Relaxed surfaces of NbSiGa (Fdd2)

Miller indices refer to the conventional cell with roughly a = 4.9 Å, b = 8.8 Å, c = 8.5 Å. A slab's termination, or an adsorbate's site, needn't be the most stable one. Unless it was free, the lattice is the bulk crystal's, which may come from another functional.

A (111) slab (16 Ga, 16 Nb and 16 Si atoms), relaxed in r2SCAN with the first 20 atoms held:
48
Lattice="5.0613 0 0 2.4658 9.5218 0 0 0 30.2452" pbc="T T F"
Ga 2.596 3.014 12.524
Ga 3.828 7.775 12.524
Nb 5.126 3.689 12.87
Nb 6.359 8.45 12.87
Nb 1.363 0.813 13.837
Nb 2.596 5.573 13.837
Si 3.893 1.435 14.156
Si 5.126 6.196 14.156
Si 1.363 3.32 15.123
Si 2.596 8.081 15.123
Ga 3.893 3.907 15.424
Ga 5.126 8.668 15.424
Ga 5.191 1.031 16.39
Ga 6.424 5.792 16.39
Nb 2.66 1.706 16.736
Nb 3.893 6.467 16.736
Nb 5.191 3.591 17.703
Nb 6.424 8.352 17.703
Si 2.66 4.214 18.022
Si 3.893 8.974 18.022
Si 4.861 2.345 7.477
Ga 2.095 3.327 7.771
Ga 2.964 8.006 7.915
Ga 3.809 0.237 8.612
Ga 5.104 4.972 8.731
Nb 1.314 0.911 9.08
Nb 2.559 5.671 9.099
Nb 5.01 7.529 9.83
Nb 3.779 2.793 9.863
Si 1.25 3.373 10.366
Si 2.484 8.189 10.396
Si 2.584 0.509 11.263
Si 3.786 5.277 11.299
Ga 5.09 1.131 11.542
Ga 6.303 5.903 11.561
Si 4.032 1.358 19.015
Si 5.197 6.106 18.986
Ga 1.498 1.924 19.271
Ga 2.671 6.694 19.292
Ga 5.23 8.576 20.044
Ga 3.905 3.867 20.417
Nb 1.399 4.535 20.607
Nb 2.707 9.256 20.775
Nb 2.855 1.494 21.521
Nb 4.102 6.403 21.485
Si 5.45 2.279 21.61
Si 6.678 6.833 21.864
Si 5.127 8.635 22.426

A (111) slab (8 Ga, 8 Nb and 8 Si atoms), relaxed in r2SCAN with the first 9 atoms held:
24
Lattice="4.9179 0 0 -1.2688 4.8997 0 0 0 29.2787" pbc="T T F"
Nb 0.062 4.038 11.602
Nb 3.79 1.115 12.569
Si 2.552 3.409 12.888
Si 1.362 0.487 13.855
Ga 0.159 2.789 14.156
Ga 2.618 4.767 15.123
Nb 2.6 2.148 15.469
Nb 0.141 4.125 16.435
Si 0.172 1.519 16.755
Ga 3.653 3.681 7.582
Nb 3.737 1.14 7.868
Nb 1.223 2.986 8.702
Si 1.339 0.453 8.836
Si 3.75 2.362 10.053
Ga 2.541 4.662 10.286
Ga 1.351 1.752 11.234
Si 2.614 3.513 17.71
Ga 2.712 0.962 17.996
Ga 0.177 2.807 18.961
Nb 0.262 0.223 19.271
Si 1.448 4.511 20.269
Nb 2.663 2.25 20.362
Si 0.191 1.84 21.444
Ga 3.542 4.256 22.007

A (010) slab (8 Ga, 8 Nb and 8 Si atoms), relaxed in r2SCAN:
24
Lattice="4.9179 0 0 -2.3803 4.3035 0 0 0 30.1866" pbc="T T F"
Ga -0.146 1.406 7.34
Si 2.671 3.003 7.434
Nb 2.457 0.059 7.508
Nb 1.286 2.109 9.478
Si 3.728 0.72 9.621
Ga -1.188 3.582 9.666
Si 1.278 0.726 11.798
Nb 3.737 2.113 11.83
Ga 1.255 3.564 11.769
Ga 2.445 1.427 14.018
Si 0.076 2.852 13.996
Nb 2.545 4.266 13.97
Ga -0.014 1.427 16.168
Si 2.535 2.852 16.19
Nb 0.086 4.266 16.217
Si 3.737 0.726 18.389
Nb 1.278 2.113 18.356
Ga -1.204 3.564 18.417
Ga 1.271 3.582 20.521
Si 1.269 0.72 20.566
Nb 3.745 2.109 20.709
Nb -0.002 0.059 22.678
Ga 2.313 1.406 22.847
Si 0.212 3.003 22.753

A (110) slab (10 Ga, 10 Nb and 10 Si atoms), relaxed in r2SCAN:
30
Lattice="5.0613 0 0 0 8.4726 0 0 0 23.4702" pbc="T T F"
Ga 0.016 5.684 7.343
Ga 2.029 3.801 7.358
Nb 2.544 6.475 7.497
Nb 5.001 8.437 7.475
Si 2.478 0.604 7.571
Si 4.602 2.552 7.567
Nb 1.317 2.147 9.522
Nb 3.8 4.251 9.465
Si 1.264 5 9.601
Si 3.817 7.102 9.604
Ga 1.274 7.71 9.609
Ga 3.831 1.361 9.674
Nb 2.596 0.021 11.735
Si 0.065 0.741 11.735
Si 2.596 2.843 11.735
Ga 0.065 3.515 11.735
Ga 2.596 5.573 11.735
Nb 0.065 6.36 11.735
Ga 1.36 1.361 13.796
Nb 3.874 2.147 13.948
Si 3.927 5 13.87
Si 1.374 7.102 13.866
Ga 3.917 7.71 13.862
Nb 1.391 4.251 14.005
Si 2.713 0.604 15.899
Si 0.589 2.552 15.903
Nb 2.647 6.475 15.973
Nb 0.19 8.437 15.995
Ga 3.162 3.801 16.112
Ga 0.114 5.684 16.127

A (113) slab (10 Ga, 10 Nb and 10 Si atoms), relaxed in r2SCAN with the first 9 atoms held:
30
Lattice="5.0613 0 0 -1.3626 7.7734 0 0 0 24.8877" pbc="T T F"
Si 2.531 5.009 10.389
Nb -1.298 7.604 10.394
Ga 3.828 3.547 12.126
Nb 2.596 0.985 12.17
Si 0 6.164 12.165
Ga 2.531 6.523 12.718
Si 0.065 1.366 12.757
Nb 1.298 3.961 12.762
Ga 0 7.678 14.494
Ga 0.06 3.156 7.314
Nb 3.847 0.616 7.554
Si 1.332 5.659 7.589
Ga 3.837 6.104 7.916
Si 1.305 1.018 8.116
Nb 2.619 3.42 8.12
Ga 1.23 7.189 9.744
Nb -0.022 4.649 9.771
Si 3.865 2.046 9.863
Ga 1.315 2.413 10.348
Si 2.59 2.518 14.545
Nb 3.849 5.111 14.601
Ga 0.066 2.834 15.041
Si 1.302 5.542 15.077
Nb 3.893 0.329 15.169
Ga 2.476 4.04 16.841
Si -1.116 6.758 16.84
Nb 1.411 1.475 16.859
Nb -0.049 4.453 17.317
Si 3.982 1.923 17.411
Ga 1.418 6.845 17.408
